Relaxed surfaces of Sb2Zn4Te3 (P2221)

Miller indices refer to the conventional cell with roughly a = 14.6 Å, b = 6.0 Å, c = 6.0 Å. A slab's termination, or an adsorbate's site, needn't be the most stable one. Unless it was free, the lattice is the bulk crystal's, which may come from another functional.

A (210) slab (12 Sb, 18 Te and 24 Zn atoms), relaxed in r2SCAN+rVV10:
54
Lattice="5.9191 0 0 0 19.1176 0 0 0 27.254" pbc="T T F"
Sb 0.843 11.023 7.112
Te 1.406 6.854 7.246
Te 1.361 2.505 7.526
Zn 2.587 9.135 7.63
Te 1.444 17.299 7.86
Zn 2.565 4.71 8.023
Zn 2.61 0.435 8.405
Sb 4.904 9.547 8.779
Zn 2.748 15.307 8.789
Sb 2.012 12.786 8.947
Zn 0.076 7.249 9.508
Te 4.502 4.997 9.663
Zn 0.124 2.842 9.837
Te 4.564 0.644 10.066
Zn 0.174 17.616 10.15
Sb 4.054 11.517 10.551
Te 4.615 15.484 10.562
Zn 0.106 13.227 10.681
Zn 3.024 5.125 11.871
Sb 1.083 6.892 11.96
Te 1.583 2.911 12.082
Zn 3.062 0.751 12.213
Te 1.572 17.728 12.397
Zn 3.044 15.555 12.706
Te 1.544 13.388 12.906
Zn 3.052 11.172 12.968
Sb 4.964 5.594 13.561
Sb 2.004 8.87 13.693
Te 4.503 1.076 14.348
Zn 0.092 3.292 14.286
Zn 0.085 18.027 14.548
Te 4.531 15.854 14.857
Zn 0.102 13.713 15.041
Te 4.542 11.553 15.172
Sb 4.043 7.572 15.294
Zn 0.065 9.339 15.384
Zn 3.065 1.237 16.573
Sb 1.094 2.947 16.703
Te 1.656 18.098 16.692
Zn 3.133 15.966 17.104
Te 1.604 13.821 17.188
Zn 3.084 11.622 17.417
Te 1.543 9.467 17.591
Zn 3.036 7.215 17.746
Sb 4.972 1.678 18.307
Sb 1.945 4.918 18.475
Zn 5.707 18.274 18.465
Zn 5.57 14.029 18.849
Zn 5.525 9.754 19.231
Te 4.404 16.282 19.394
Zn 5.547 5.329 19.624
Te 4.32 11.959 19.728
Te 4.365 7.61 20.008
Sb 3.803 3.441 20.142

A (100) slab (4 Sb, 6 Te and 8 Zn atoms), relaxed in r2SCAN+rVV10 with the first 8 atoms held:
18
Lattice="5.9191 0 0 0 6.1539 0 0 0 28.713" pbc="T T F"
Te 1.48 1.463 11.693
Te 4.439 4.691 11.693
Zn 2.96 3.077 13.113
Zn 0 0 13.33
Te 4.408 1.64 14.757
Te 1.511 4.514 14.757
Zn 2.96 0 16.245
Zn 0 3.077 16.441
Zn 0 0 8.463
Te 4.245 1.765 8.538
Te 1.674 4.389 8.538
Zn 2.96 0 10.076
Zn 0 3.077 10.19
Sb 1.033 0.996 17.694
Sb 4.886 5.158 17.694
Zn 2.96 3.077 20.092
Sb 1.775 0.834 20.384
Sb 4.144 5.32 20.384

A (011) slab (12 Sb, 18 Te and 24 Zn atoms), relaxed in r2SCAN+rVV10 with the first 18 atoms held:
54
Lattice="8.5385 0 0 0 14.6288 0 0 0 25.7286" pbc="T T F"
Sb 6.141 1.313 11.406
Te 6.126 7.314 12.045
Zn 3.937 2.566 12.097
Zn 8.206 2.762 12.097
Te 1.748 7.314 12.149
Zn 3.937 8.735 12.097
Zn 8.206 8.952 12.097
Sb 1.109 13.316 12.14
Sb 6.765 13.316 12.055
Sb 1.733 1.313 12.788
Te 3.906 10.378 14.138
Te 3.949 4.25 14.182
Zn 1.72 5.677 14.23
Zn 5.989 5.894 14.23
Zn 1.72 11.867 14.23
Zn 5.989 12.063 14.23
Te 8.029 4.25 14.278
Te 8.072 10.378 14.323
Sb 2.119 1.434 6.904
Te 6.125 7.147 7.64
Te 1.931 7.162 7.567
Sb 5.537 13.312 7.725
Sb 2.756 13.578 7.972
Zn 3.985 2.505 8.275
Zn 8.312 8.319 8.297
Zn 0.155 2.149 8.39
Zn 4.013 8.428 8.384
Sb 6.254 1.238 8.575
Te 8.284 10.386 9.835
Te 8.376 4.276 9.928
Zn 6.167 5.766 9.88
Zn 1.856 5.952 9.896
Zn 1.847 12.011 9.928
Zn 6.124 11.955 9.893
Te 3.942 4.336 10.081
Te 3.965 10.395 10.051
Sb 1.702 1.373 15.684
Zn 7.863 2.551 16.34
Te 1.66 7.363 16.274
Sb 2.358 13.344 16.299
Sb 5.205 13.405 16.302
Zn 3.952 2.722 16.369
Te 5.907 7.357 16.392
Zn 3.784 8.944 16.408
Zn 8.043 8.884 16.522
Sb 5.85 1.253 17.424
Zn 5.913 5.284 17.949
Zn 1.635 5.363 17.876
Zn 1.636 11.528 18.044
Zn 5.698 11.5 17.966
Te 8.087 4.057 18.586
Te 3.73 4.133 18.664
Te 7.951 10.413 18.651
Te 3.668 10.099 18.754

A (011) slab (12 Sb, 18 Te and 24 Zn atoms), relaxed in r2SCAN+rVV10 with the first 18 atoms held:
54
Lattice="8.5385 0 0 0 14.6288 0 0 0 25.7286" pbc="T T F"
Sb 6.141 1.313 11.406
Te 6.126 7.314 12.045
Zn 3.937 2.566 12.097
Zn 8.206 2.762 12.097
Te 1.748 7.314 12.149
Zn 3.937 8.735 12.097
Zn 8.206 8.952 12.097
Sb 1.109 13.316 12.14
Sb 6.765 13.316 12.055
Sb 1.733 1.313 12.788
Te 3.906 10.378 14.138
Te 3.949 4.25 14.182
Zn 1.72 5.677 14.23
Zn 5.989 5.894 14.23
Zn 1.72 11.867 14.23
Zn 5.989 12.063 14.23
Te 8.029 4.25 14.278
Te 8.072 10.378 14.323
Sb 2.123 1.439 6.922
Te 6.122 7.148 7.636
Te 1.93 7.166 7.564
Sb 5.539 13.32 7.721
Sb 2.758 13.585 7.99
Zn 3.99 2.516 8.28
Zn 8.308 8.319 8.296
Zn 0.151 2.147 8.393
Zn 4.012 8.426 8.384
Sb 6.251 1.248 8.57
Te 8.277 10.385 9.834
Te 8.378 4.276 9.927
Zn 6.169 5.765 9.878
Zn 1.854 5.956 9.893
Zn 1.842 12.002 9.931
Zn 6.118 11.956 9.889
Te 3.962 10.394 10.05
Te 3.94 4.345 10.085
Sb 1.711 1.372 15.679
Te 1.655 7.372 16.272
Sb 2.342 13.351 16.297
Sb 5.192 13.417 16.299
Zn 7.932 2.55 16.36
Zn 3.907 2.732 16.401
Te 5.902 7.357 16.393
Zn 3.783 8.942 16.408
Zn 8.039 8.88 16.519
Sb 5.863 1.263 17.314
Zn 5.886 5.27 17.94
Zn 1.616 5.387 17.892
Zn 1.641 11.537 18.045
Zn 5.714 11.505 17.961
Te 8.071 4.072 18.586
Te 7.958 10.415 18.649
Te 3.698 4.154 18.677
Te 3.678 10.118 18.748

A (520) slab (20 Sb, 30 Te and 40 Zn atoms), relaxed in r2SCAN+rVV10 with the first 36 atoms held:
90
Lattice="5.9191 0 0 0 42.4591 0 0 0 25.4026" pbc="T T F"
Sb 3.989 14.713 11.168
Sb 4.889 31.903 11.385
Zn 2.96 37.538 11.381
Zn 0 16.443 11.522
Te 4.47 18.657 11.471
Zn 2.96 41.911 11.515
Zn 2.96 3.789 11.611
Te 4.439 22.979 11.589
Te 1.449 39.74 11.611
Te 1.48 1.641 11.693
Zn 0 20.831 11.672
Te 4.408 27.34 11.672
Te 1.511 5.963 11.811
Zn 2.96 8.177 11.76
Zn 0 25.168 11.768
Zn 0 29.542 11.902
Sb 1.93 35.176 11.897
Sb 1.03 9.907 12.114
Sb 3.989 33.713 13.288
Sb 4.889 8.444 13.505
Zn 2.96 14.078 13.501
Zn 2.96 18.452 13.635
Zn 0 35.443 13.643
Te 4.47 37.657 13.591
Te 1.449 16.281 13.731
Zn 2.96 22.789 13.731
Te 4.439 41.979 13.71
Te 4.408 3.88 13.792
Te 1.48 20.641 13.813
Zn 0 39.831 13.792
Zn 0 1.709 13.888
Te 1.511 24.963 13.931
Zn 2.96 27.177 13.88
Zn 0 6.082 14.022
Sb 1.93 11.717 14.018
Sb 1.03 28.907 14.235
Te 1.408 1.708 7.103
Te 1.286 6.043 7.223
Te 1.323 10.408 7.411
Sb 1.969 39.528 7.357
Sb 0.77 14.546 7.703
Zn 2.556 3.892 7.846
Zn 2.672 42.007 7.755
Zn 2.485 8.186 7.929
Zn 2.526 12.619 8.032
Sb 3.82 38.519 9.123
Sb 4.846 12.912 9.223
Te 1.219 20.763 9.26
Zn 0.159 39.842 9.253
Zn 0.163 1.823 9.412
Te 1.198 25.08 9.38
Te 4.507 3.937 9.523
Te 4.616 42.114 9.481
Zn 0.059 6.146 9.561
Te 4.434 8.303 9.568
Te 1.311 29.443 9.575
Zn 0.033 10.541 9.73
Sb 1.895 16.108 9.729
Zn 2.535 18.64 9.752
Sb 0.817 33.565 9.883
Zn 2.438 22.917 9.963
Zn 2.43 27.206 10.062
Zn 2.569 31.635 10.19
Zn 5.528 11.985 15.212
Zn 5.389 16.414 15.34
Zn 5.398 20.703 15.439
Sb 3.777 10.056 15.52
Zn 5.495 24.98 15.65
Sb 4.855 27.512 15.674
Zn 2.992 33.079 15.673
Te 4.271 14.177 15.828
Te 1.475 35.317 15.835
Zn 3.019 37.474 15.841
Te 1.657 1.506 15.922
Te 1.547 39.683 15.88
Te 4.158 18.54 16.023
Zn 3.122 41.797 15.99
Zn 3.119 3.778 16.149
Te 4.178 22.857 16.143
Sb 1.886 30.708 16.18
Sb 0.861 5.101 16.279
Zn 5.485 31.001 17.37
Zn 5.444 35.435 17.474
Zn 5.632 1.613 17.648
Zn 5.516 39.728 17.557
Sb 3.729 29.074 17.699
Sb 4.929 4.092 18.046
Te 4.283 33.212 17.992
Te 4.246 37.577 18.18
Te 4.367 41.912 18.3

A (011) slab (24 Sb, 36 Te and 48 Zn atoms), relaxed in r2SCAN+rVV10 with the first 52 atoms held:
108
Lattice="8.5385 0 0 0 29.2576 0 0 0 27.2629" pbc="T T F"
Te 3.906 10.378 11.406
Te 3.906 25.007 11.406
Te 3.949 4.25 11.45
Te 8.029 4.25 11.546
Zn 1.72 5.677 11.498
Zn 5.989 5.894 11.498
Zn 1.72 11.867 11.498
Zn 5.989 12.063 11.498
Te 3.949 18.879 11.45
Te 8.029 18.879 11.546
Zn 1.72 20.306 11.498
Zn 5.989 20.523 11.498
Zn 1.72 26.496 11.498
Zn 5.989 26.691 11.498
Te 8.072 10.378 11.591
Te 8.072 25.007 11.591
Sb 1.706 1.313 12.94
Sb 1.706 15.942 12.94
Zn 8.04 2.566 13.631
Zn 3.771 2.762 13.631
Te 1.691 7.314 13.579
Zn 8.04 8.735 13.631
Zn 3.771 8.952 13.631
Sb 2.33 13.316 13.589
Zn 8.04 17.195 13.631
Zn 3.771 17.391 13.631
Te 1.691 21.943 13.579
Zn 8.04 23.364 13.631
Zn 3.771 23.581 13.631
Sb 2.33 27.944 13.589
Te 5.852 7.314 13.684
Sb 5.213 13.316 13.674
Te 5.852 21.943 13.684
Sb 5.213 27.944 13.674
Sb 5.836 1.313 14.323
Sb 5.836 15.942 14.323
Te 8.052 4.25 15.717
Te 8.009 10.378 15.672
Te 8.052 18.879 15.717
Te 8.009 25.007 15.672
Te 3.594 4.25 15.812
Zn 5.823 5.677 15.764
Zn 1.554 5.894 15.764
Zn 5.823 11.867 15.764
Zn 1.554 12.063 15.764
Te 3.594 18.879 15.812
Zn 5.823 20.306 15.764
Zn 1.554 20.523 15.764
Zn 5.823 26.496 15.764
Zn 1.554 26.691 15.764
Te 3.637 10.378 15.857
Te 3.637 25.007 15.857
Te 8.325 4.068 7.038
Te 8.308 10.078 6.971
Te 4.037 10.371 7.059
Te 4.002 3.928 7.183
Zn 1.818 11.493 7.642
Zn 6.275 11.506 7.693
Zn 6.156 5.199 7.831
Zn 1.899 5.277 7.831
Sb 6.181 15.981 8.299
Zn 3.951 8.863 9.221
Te 6.034 21.752 9.159
Zn 8.35 2.786 9.322
Te 6.093 7.327 9.314
Zn 8.216 8.915 9.326
Te 1.701 21.727 9.251
Sb 1.24 27.909 9.277
Zn 3.921 2.518 9.41
Te 1.807 7.318 9.407
Sb 1.087 13.288 9.391
Sb 6.762 13.417 9.355
Sb 6.943 28.081 9.476
Sb 6.24 1.354 9.574
Zn 7.996 17.006 9.767
Zn 4.334 16.75 9.91
Zn 3.879 22.919 9.89
Zn 8.123 23.012 9.948
Sb 1.776 1.245 10.075
Sb 1.826 15.883 10.091
Sb 5.716 1.254 17.172
Sb 5.767 15.874 17.188
Zn 7.958 8.384 17.315
Zn 3.208 2.121 17.353
Zn 3.664 8.29 17.372
Zn 8.085 2.378 17.496
Sb 1.302 15.983 17.689
Sb 0.599 13.452 17.787
Zn 3.621 17.147 17.852
Zn 7.731 17.415 17.941
Te 5.735 21.947 17.856
Te 1.449 21.956 17.949
Zn 7.865 23.544 17.937
Sb 6.456 27.917 17.872
Sb 0.78 28.046 17.908
Te 5.842 7.099 18.012
Sb 6.303 13.28 17.986
Zn 3.591 23.492 18.042
Te 1.509 7.123 18.104
Sb 1.362 1.352 18.963
Zn 1.387 19.827 19.432
Zn 5.644 19.906 19.432
Zn 1.267 26.134 19.57
Zn 5.724 26.122 19.621
Te 3.54 18.557 20.08
Te 7.756 18.696 20.225
Te 3.506 25 20.204
Te 7.773 24.706 20.292
